Relaxed point defects in CaGa2O4 (P21/c)

Each is one defect in a periodic cell, named by the atoms that it adds and removes. Nearby atoms may have rearranged, and its site needn't be the most stable one. Unless it was free, the lattice is the bulk crystal's, which may come from another functional.

One interstitial Ag atom (AgCa16Ga32O64, charge +1), relaxed in r2SCAN:
113
Lattice="7.9671 -8.8066 -0.0108 -7.9671 -8.8066 0.0108 -7.0845 0 -10.54" pbc="T T T"
O -5.009 -14.032 -10.126
O -5.457 -8.213 -10.082
O -4.867 -5.178 -10.093
O -3.225 -10.329 -10.017
O -13.451 -8.209 -10.028
O -6.056 -11.114 -9.85
O -11.228 -10.243 -9.942
O -6.067 -2.298 -9.752
Ga -9.571 -9.673 -9.35
Ga -1.6 -9.676 -9.414
Ga -4.864 -9.816 -9.344
Ca -7.257 -15.749 -9.176
Ga -9.107 -12.715 -9.156
Ga -12.865 -9.796 -9.242
Ga -5.84 -12.759 -9.074
Ca -7.182 -6.981 -9.111
Ga -8.984 -3.883 -9.114
Ca -3.522 -6.801 -8.972
Ga -5.745 -3.962 -9.047
O -7.494 -13.474 -8.681
Ca -11.554 -6.949 -8.717
O -7.406 -4.678 -8.621
O -1.468 -8.074 -8.479
O -9.433 -8.067 -8.424
O -2.246 -13.815 -8.31
O -1.124 -11.054 -8.266
O -9.135 -11.081 -8.245
O -2.278 -5.016 -8.241
O -4.321 -9.369 -7.623
O -5.613 -15.46 -7.509
O -12.305 -9.286 -7.536
O -5.455 -6.663 -7.509
O -5.153 -12.453 -7.366
O -5.106 -3.637 -7.311
O 0.813 -9.153 -7.094
O -7.098 -9.078 -7.139
Ca -3.101 -11.156 -6.862
Ca -3.098 -2.322 -6.768
Ga -8.75 -8.362 -6.707
Ga -0.84 -8.393 -6.745
Ca -7.398 -11.357 -6.629
Ca 0.602 -11.422 -6.641
Ga -5.482 -8.326 -6.646
Ga 2.366 -8.294 -6.627
Ga -1.757 -14.22 -6.547
Ga -1.727 -5.404 -6.515
Ga -5.047 -14.056 -6.434
Ga -4.992 -5.261 -6.402
O -3.408 -14.828 -5.988
O -8.515 -6.687 -6.005
O -0.561 -6.728 -6.019
O -1.184 -12.641 -5.753
O -3.355 -5.848 -5.788
O -9.632 -9.598 -5.682
O -1.782 -9.561 -5.688
O -1.164 -3.808 -5.739
O -5.88 -13.863 -4.796
O -3.716 -11.889 -4.82
O -5.307 -8.113 -4.836
O 2.487 -8.043 -4.815
O -5.865 -5.051 -4.77
O -3.655 -2.934 -4.607
O -6.503 -10.954 -4.505
O 1.458 -10.987 -4.522
Ga -2.086 -12.406 -4.143
Ga -1.994 -3.597 -4.102
Ga -5.323 -12.266 -4.016
Ga -5.304 -3.459 -3.994
Ga -9.478 -9.363 -3.873
Ga -1.599 -9.353 -3.883
Ca 0.393 -6.37 -3.945
Ca -7.675 -6.256 -3.887
Ca -3.972 -15.345 -3.783
Ga -6.24 -9.288 -3.784
Ga 1.679 -9.328 -3.787
Ca -3.969 -6.533 -3.74
O -7.894 -8.538 -3.408
O 0.015 -8.631 -3.337
O -1.993 -14.036 -3.237
O -1.859 -5.207 -3.172
O -1.664 -11.008 -3.016
O 5.223 -8.338 -2.977
O -1.507 -2.199 -2.991
O -2.754 -8.287 -2.904
O -4.731 -12.65 -2.302
O 2.079 -6.571 -2.271
O -5.909 -6.585 -2.24
O -4.883 -3.813 -2.206
O 2.375 -9.594 -2.076
O 0.278 -12.982 -1.967
O -5.596 -9.577 -2.042
O 0.508 -4.123 -1.838
Ca 4.448 -10.788 -1.645
Ga -1.375 -13.701 -1.501
Ca -3.551 -10.858 -1.516
Ga -1.1 -4.894 -1.49
Ga 1.826 -13.74 -1.404
Ca 0.11 -10.686 -1.407
Ga 2.101 -4.936 -1.365
Ca 0.183 -1.857 -1.351
Ga 5.779 -7.862 -1.265
Ga 2.503 -7.98 -1.157
Ga -2.158 -7.874 -1.205
Ga -5.491 -7.981 -1.099
O -1.008 -15.351 -0.785
O -0.978 -6.557 -0.706
O 6.373 -9.445 -0.485
O 4.153 -7.407 -0.548
Ag -3.633 -5.207 -0.517
O -2.199 -12.477 -0.425
O -1.61 -9.463 -0.432
O -3.82 -7.417 -0.44
O -2.025 -3.634 -0.426

One interstitial Ag atom (AgCa16Ga32O64, charge +3), loosely relaxed in r2SCAN:
113
Lattice="7.9671 -8.8066 -0.0108 -7.9671 -8.8066 0.0108 -7.0845 0 -10.54" pbc="T T T"
Ag -3.639 -12.069 -10.29
O -3.221 -10.127 -10.252
O -4.661 -13.857 -10.177
O -5.586 -8.27 -10.158
O -13.394 -8.147 -10.042
O -5.015 -5.199 -10.044
O -5.531 -11.356 -9.898
O -11.169 -10.318 -9.843
O -6.066 -2.2 -9.737
Ga -1.532 -9.657 -9.46
Ga -9.495 -9.672 -9.374
Ga -4.878 -9.683 -9.284
Ca -7.33 -15.952 -9.21
Ga -9.118 -12.706 -9.204
Ga -12.809 -9.739 -9.245
Ca -7.15 -6.865 -9.155
Ca -3.488 -6.677 -9.058
O -7.521 -13.648 -9.041
Ga -9.07 -3.951 -9.023
Ga -5.783 -3.865 -9.039
Ga -5.87 -13.02 -8.914
Ca -11.444 -6.911 -8.838
O -7.447 -4.585 -8.566
O -9.36 -8.051 -8.471
O -1.538 -8.071 -8.512
O -8.957 -11.091 -8.302
O -1.286 -11.056 -8.302
O -2.337 -13.802 -8.175
O -2.278 -4.96 -8.239
O -5.579 -15.322 -7.595
O -4.242 -9.356 -7.627
O -12.281 -9.195 -7.536
O -5.378 -6.633 -7.54
O -5.271 -12.45 -7.279
O -5.124 -3.568 -7.306
O -6.998 -9.031 -7.226
O 0.795 -9.027 -7.244
Ga -8.663 -8.322 -6.772
Ga -0.876 -8.349 -6.768
Ca -3.083 -2.259 -6.806
Ca 0.528 -11.342 -6.661
Ca -3.116 -11.157 -6.711
Ga -5.419 -8.27 -6.651
Ga 2.359 -8.191 -6.706
Ca -7.465 -11.23 -6.479
Ga -1.764 -5.355 -6.51
Ga -1.81 -14.229 -6.437
Ga -5.018 -5.205 -6.422
Ga -5.077 -14.056 -6.32
O -8.517 -6.677 -5.991
O -0.617 -6.696 -6.03
O -3.451 -14.772 -5.815
O -9.453 -9.632 -5.753
O -1.233 -12.614 -5.715
O -1.721 -9.579 -5.705
O -3.381 -5.686 -5.734
O -1.192 -3.771 -5.735
O -5.224 -8.096 -4.855
O 2.426 -7.945 -4.887
O -5.894 -4.99 -4.79
O -5.969 -13.821 -4.727
O -3.755 -11.862 -4.678
O 1.41 -10.935 -4.577
O -3.659 -2.718 -4.543
O -6.531 -10.887 -4.435
Ga -2.096 -12.414 -4.077
Ga -2.026 -3.546 -4.112
Ga -5.32 -3.388 -4.068
Ga -5.394 -12.233 -3.947
Ga -9.358 -9.332 -3.948
Ga -1.627 -9.341 -3.89
Ga 1.62 -9.254 -3.898
Ca 0.269 -6.335 -3.92
Ca -7.685 -6.208 -3.881
Ga -6.173 -9.217 -3.768
Ca -4.03 -15.333 -3.688
Ca -3.952 -6.483 -3.721
O -0.017 -8.599 -3.356
O -7.836 -8.469 -3.405
O -1.992 -14.038 -3.182
O -1.984 -5.135 -3.151
O -1.65 -10.99 -3.003
O 5.246 -8.387 -3.047
O -1.424 -2.159 -3.039
O -2.746 -8.25 -2.927
O -5.882 -6.576 -2.269
O -4.876 -3.715 -2.267
O -5.012 -12.55 -2.175
O 2.334 -9.527 -2.187
O 1.943 -6.503 -2.234
Ca 4.452 -10.521 -2.109
O -5.545 -9.537 -2.038
O 0.321 -12.99 -1.856
Ga 1.936 -13.74 -1.503
Ca -3.583 -10.888 -1.489
Ca 0.136 -10.662 -1.541
O 0.192 -4.052 -1.506
Ga -1.337 -13.73 -1.444
Ga -1.436 -4.876 -1.403
Ca 0.282 -1.781 -1.403
Ga 5.773 -7.88 -1.328
Ga 1.834 -4.888 -1.298
Ga 2.404 -7.954 -1.21
Ga -2.17 -7.878 -1.203
Ga -5.405 -7.945 -1.11
O -1.017 -15.413 -0.804
O -1.063 -6.512 -0.682
O 4.103 -7.493 -0.616
O -2.285 -12.527 -0.461
O -1.557 -9.483 -0.467
O 6.418 -9.441 -0.517
O -3.782 -7.423 -0.444
O -2.561 -3.782 -0.272

One interstitial Ag atom (AgCa16Ga32O64, charge -1), loosely relaxed in r2SCAN:
113
Lattice="7.9671 -8.8066 -0.0108 -7.9671 -8.8066 0.0108 -7.0845 0 -10.54" pbc="T T T"
O -4.975 -14.021 -10.123
O -4.926 -5.171 -10.114
O -3.19 -10.312 -9.971
O -13.551 -8.242 -10.028
O -5.411 -8.194 -10.05
O -6.005 -11.098 -9.839
O -11.234 -10.592 -9.716
O -6.115 -2.288 -9.718
Ga -9.664 -9.574 -9.408
Ga -1.564 -9.638 -9.379
Ga -12.855 -9.805 -9.281
Ga -4.828 -9.791 -9.317
Ga -9.068 -12.583 -9.175
Ca -7.167 -6.958 -9.171
Ga -8.997 -3.845 -9.195
Ca -7.27 -15.721 -9.145
Ga -5.806 -12.751 -9.074
Ca -3.51 -6.722 -8.954
Ga -5.788 -3.959 -9.045
O -7.48 -13.422 -8.691
Ca -11.54 -6.913 -8.692
O -7.445 -4.67 -8.587
O -9.421 -7.999 -8.414
O -1.467 -8.026 -8.441
O -2.279 -13.694 -8.277
O -9.014 -10.948 -8.282
O -2.254 -4.898 -8.274
O -1.109 -11.028 -8.247
O -4.326 -9.366 -7.58
O -12.297 -9.214 -7.589
O -5.604 -15.417 -7.491
O -5.456 -6.632 -7.517
O -5.143 -12.426 -7.355
O -5.111 -3.625 -7.327
O 0.805 -9.101 -7.06
O -7.083 -9.021 -7.088
Ca -3.072 -11.139 -6.854
Ca -3.053 -2.286 -6.923
Ca 0.616 -11.388 -6.683
Ca -7.334 -11.301 -6.684
Ga -8.741 -8.307 -6.707
Ga -0.84 -8.324 -6.691
Ga -1.725 -14.151 -6.557
Ga -5.46 -8.276 -6.619
Ga 2.383 -8.269 -6.628
Ga -1.69 -5.336 -6.548
Ga -5.028 -14.02 -6.41
Ga -4.95 -5.234 -6.409
O -3.379 -14.779 -5.992
O -8.504 -6.626 -5.995
O -0.508 -6.641 -6.03
O -3.314 -5.912 -5.892
O -1.125 -3.72 -5.822
O -1.153 -12.585 -5.719
O -9.702 -9.504 -5.706
O -1.817 -9.487 -5.664
O -5.852 -13.836 -4.767
O -3.709 -11.875 -4.8
O -5.267 -8.084 -4.808
O 2.623 -8.079 -4.829
O -5.815 -5.03 -4.776
O -3.642 -2.986 -4.793
O 1.48 -10.933 -4.575
O -6.487 -10.917 -4.536
Ga -1.971 -3.525 -4.18
Ga -2.069 -12.354 -4.119
Ga -5.271 -3.394 -4.058
Ga -5.325 -12.222 -3.986
Ga -9.499 -9.276 -3.902
Ga -1.607 -9.279 -3.85
Ca -7.631 -6.189 -3.894
Ca -3.955 -15.302 -3.795
Ga -6.254 -9.253 -3.782
Ga 1.695 -9.283 -3.8
Ca 0.335 -6.242 -3.839
Ca -3.895 -6.457 -3.726
O -7.9 -8.451 -3.511
O 0.04 -8.549 -3.453
O -1.807 -5.156 -3.338
O -1.971 -13.982 -3.213
O -1.567 -2.117 -3.052
O -1.655 -10.949 -3.001
O 5.24 -8.25 -2.961
O -2.767 -8.241 -2.86
O 2.156 -6.55 -2.293
O -4.874 -3.705 -2.279
O -4.783 -12.568 -2.247
O -5.859 -6.601 -2.216
O 2.362 -9.558 -2.072
O 0.362 -12.997 -1.977
O -5.689 -9.604 -2.033
O 0.415 -4.238 -1.984
Ca 4.482 -10.81 -1.577
Ga -1.305 -13.66 -1.492
Ca -3.567 -10.763 -1.452
Ga -1.279 -4.959 -1.489
Ga 1.961 -13.709 -1.422
Ga 2.018 -4.915 -1.391
Ca 0.079 -10.679 -1.349
Ca 0.063 -1.992 -1.302
Ga 5.771 -7.809 -1.239
Ga -5.52 -8.012 -1.069
Ga 2.503 -7.948 -1.147
Ga -2.22 -7.735 -1.128
O -0.703 -6.659 -0.856
O -1.022 -15.301 -0.741
O -2.079 -12.37 -0.459
O 6.382 -9.369 -0.458
O 4.15 -7.392 -0.5
Ag -3.567 -5.393 -0.504
O -1.595 -9.407 -0.434
O -1.735 -3.375 -0.441
O -3.868 -8.072 -0.179

One interstitial Ag atom (AgCa16Ga32O64, atomic moments summing to 0.6 μB), loosely relaxed in r2SCAN:
113
Lattice="7.9671 -8.8066 -0.0108 -7.9671 -8.8066 0.0108 -7.0845 0 -10.54" pbc="T T T"
O -4.889 -13.943 -10.137
O -3.282 -10.174 -10.113
O -13.396 -8.193 -10.087
O -5.443 -8.184 -10.096
O -5.032 -5.196 -10.116
O -11.192 -10.279 -9.975
O -6.08 -2.273 -9.857
O -6.075 -11.093 -9.814
Ga -9.534 -9.646 -9.425
Ga -1.653 -9.64 -9.443
Ga -12.843 -9.801 -9.322
Ga -4.894 -9.786 -9.315
Ca -7.226 -15.802 -9.199
Ga -9.052 -12.699 -9.195
Ca -7.166 -6.901 -9.229
Ga -9.137 -3.892 -9.183
Ga -5.819 -12.76 -9.083
Ca -3.541 -6.709 -9.088
Ga -5.863 -3.921 -9.09
Ca -11.492 -6.722 -9.036
O -7.471 -13.524 -8.734
O -7.523 -4.624 -8.659
O -9.372 -8.02 -8.54
O -1.554 -8.012 -8.537
O -9.067 -11.054 -8.317
O -1.224 -11.042 -8.322
O -2.319 -4.912 -8.276
O -2.337 -13.749 -8.218
O -5.479 -15.454 -7.558
O -4.297 -9.388 -7.604
O -5.447 -6.654 -7.584
O -12.43 -9.475 -7.545
O -5.173 -3.642 -7.379
O -5.193 -12.448 -7.341
O 0.739 -9.051 -7.283
O -7.049 -9.056 -7.228
Ca -3.075 -2.442 -6.925
Ca -3.12 -11.191 -6.822
Ga -8.692 -8.331 -6.805
Ga -0.916 -8.348 -6.807
Ca 0.541 -11.344 -6.71
Ga -5.46 -8.293 -6.683
Ga 2.31 -8.309 -6.715
Ca -7.415 -11.308 -6.626
Ga -1.766 -5.391 -6.562
Ga -1.734 -14.183 -6.514
Ga -5.04 -5.252 -6.456
Ga -5.057 -14.06 -6.41
O -0.588 -6.701 -6.076
O -8.459 -6.654 -6.038
O -1.184 -12.574 -5.756
Ag -11.164 -8.088 -5.789
O -3.394 -5.837 -5.842
O -1.159 -3.823 -5.774
O -3.389 -14.537 -5.711
O -9.377 -9.745 -5.731
O -1.738 -9.582 -5.738
O -5.346 -8.055 -4.866
O 2.466 -8.001 -4.881
O -5.945 -13.826 -4.799
O -5.912 -5.025 -4.836
O -3.679 -2.929 -4.771
O -3.709 -11.724 -4.677
O 1.449 -10.939 -4.602
O -6.522 -10.936 -4.51
Ga -2.047 -3.566 -4.165
Ga -2.06 -12.375 -4.134
Ga -5.318 -3.426 -4.089
Ga -5.346 -12.243 -4.026
Ga -9.427 -9.368 -3.902
Ga -1.586 -9.342 -3.925
Ca -7.638 -6.279 -3.884
Ca 0.267 -6.3 -3.947
Ga -6.204 -9.274 -3.805
Ga 1.666 -9.288 -3.834
Ca -3.979 -6.446 -3.733
Ca -4.028 -15.106 -3.499
O 0.013 -8.572 -3.426
O -7.861 -8.576 -3.326
O -1.91 -13.977 -3.2
O -1.925 -5.176 -3.235
O 5.274 -8.253 -3.068
O -1.591 -10.979 -3.021
O -2.743 -8.242 -3.008
O -1.581 -2.191 -3.013
O -4.774 -3.869 -2.365
O -4.787 -12.765 -2.317
O -5.912 -6.575 -2.279
O 1.911 -6.582 -2.27
O -5.541 -9.601 -2.079
O 2.352 -9.595 -2.122
O 0.419 -12.968 -1.9
O 0.355 -4.091 -1.864
Ca -3.538 -10.918 -1.568
Ca 4.422 -10.885 -1.624
Ga -1.231 -13.69 -1.48
Ga -1.295 -4.854 -1.501
Ga 2.029 -13.729 -1.407
Ca 0.126 -10.691 -1.397
Ga 1.915 -4.934 -1.383
Ca 0.148 -1.813 -1.419
Ga -2.176 -7.835 -1.284
Ga 5.77 -7.838 -1.319
Ga -5.434 -7.977 -1.172
Ga 2.469 -7.989 -1.196
O -0.996 -15.364 -0.772
O -0.995 -6.523 -0.792
O 4.116 -7.241 -0.745
O -3.804 -7.341 -0.584
O -2.128 -12.459 -0.464
O -1.613 -9.44 -0.527
O 6.341 -9.412 -0.507
O -2.236 -3.686 -0.448

One interstitial Ag atom (AgCa16Ga32O64, charge +2, atomic moments summing to 0.9 μB), loosely relaxed in r2SCAN:
113
Lattice="7.9671 -8.8066 -0.0108 -7.9671 -8.8066 0.0108 -7.0845 0 -10.54" pbc="T T T"
Ag -3.614 -12.153 -10.247
O -3.222 -10.103 -10.194
O -4.843 -13.931 -10.137
O -5.496 -8.196 -10.116
O -4.969 -5.179 -10.068
O -13.411 -8.174 -10.044
O -5.741 -11.252 -9.925
O -11.194 -10.302 -9.893
O -6.073 -2.233 -9.744
Ga -1.542 -9.651 -9.451
Ga -9.538 -9.658 -9.368
Ga -4.881 -9.713 -9.311
Ca -7.298 -15.894 -9.187
Ga -9.159 -12.697 -9.184
Ga -12.827 -9.76 -9.247
Ca -7.158 -6.896 -9.148
Ca -3.508 -6.712 -9.062
Ga -9.021 -3.932 -9.076
Ga -5.946 -12.881 -8.98
Ga -5.762 -3.891 -9.034
O -7.574 -13.608 -8.865
Ca -11.494 -6.859 -8.869
O -7.423 -4.616 -8.572
O -1.514 -8.057 -8.506
O -9.413 -8.038 -8.461
O -9.033 -11.073 -8.28
O -1.237 -11.053 -8.303
O -2.309 -13.78 -8.226
O -2.336 -4.949 -8.229
O -5.582 -15.394 -7.563
O -4.289 -9.38 -7.622
O -12.295 -9.26 -7.531
O -5.387 -6.634 -7.529
O -5.272 -12.447 -7.315
O -5.122 -3.583 -7.297
O 0.796 -9.062 -7.198
O -7.043 -9.012 -7.217
Ca -3.114 -11.156 -6.754
Ga -0.868 -8.354 -6.761
Ga -8.707 -8.311 -6.762
Ca -3.092 -2.287 -6.779
Ca 0.549 -11.361 -6.652
Ga -5.44 -8.281 -6.656
Ga 2.373 -8.241 -6.679
Ga -1.813 -14.205 -6.474
Ca -7.473 -11.236 -6.506
Ga -1.764 -5.361 -6.516
Ga -5.1 -14.057 -6.369
Ga -5.011 -5.217 -6.406
O -8.542 -6.663 -5.991
O -0.609 -6.694 -6.031
O -3.455 -14.732 -5.845
O -1.227 -12.606 -5.727
O -9.493 -9.622 -5.741
O -1.744 -9.566 -5.703
O -3.374 -5.703 -5.719
O -1.197 -3.773 -5.736
O -5.245 -8.089 -4.856
O 2.469 -7.984 -4.865
O -5.963 -13.818 -4.756
O -5.895 -4.996 -4.78
O -3.743 -11.823 -4.706
O 1.426 -10.944 -4.554
O -6.525 -10.893 -4.456
O -3.659 -2.757 -4.533
Ga -2.1 -12.403 -4.095
Ga -2.024 -3.565 -4.101
Ga -5.375 -12.234 -3.977
Ga -5.317 -3.405 -4.027
Ga -9.389 -9.338 -3.934
Ga -1.614 -9.343 -3.888
Ga 1.641 -9.268 -3.858
Ca 0.282 -6.323 -3.915
Ca -7.685 -6.208 -3.88
Ga -6.187 -9.223 -3.774
Ca -4.02 -15.325 -3.702
Ca -3.955 -6.487 -3.7
O -0.006 -8.596 -3.364
O -7.852 -8.478 -3.417
O -1.996 -14.029 -3.195
O -1.946 -5.163 -3.16
O -1.639 -10.993 -3.003
O 5.239 -8.385 -3.026
O -1.431 -2.167 -3.033
O -2.748 -8.267 -2.919
O -5.901 -6.587 -2.27
O 1.964 -6.523 -2.26
O -4.902 -12.597 -2.23
O -4.864 -3.763 -2.241
O 2.35 -9.538 -2.147
Ca 4.476 -10.577 -1.996
O -5.562 -9.551 -2.042
O 0.321 -12.996 -1.902
O 0.294 -4.08 -1.647
Ga 1.918 -13.759 -1.46
Ga -1.34 -13.711 -1.463
Ca -3.568 -10.871 -1.516
Ca 0.13 -10.679 -1.48
Ga -1.345 -4.871 -1.423
Ca 0.256 -1.803 -1.393
Ga 5.784 -7.853 -1.317
Ga 1.918 -4.901 -1.333
Ga -2.175 -7.859 -1.199
Ga 2.454 -7.945 -1.199
Ga -5.425 -7.955 -1.11
O -0.993 -15.383 -0.798
O 4.131 -7.362 -0.659
O -1.033 -6.52 -0.689
O -2.236 -12.489 -0.451
O 6.407 -9.426 -0.517
O -3.8 -7.386 -0.468
O -1.573 -9.46 -0.448
O -2.375 -3.725 -0.34
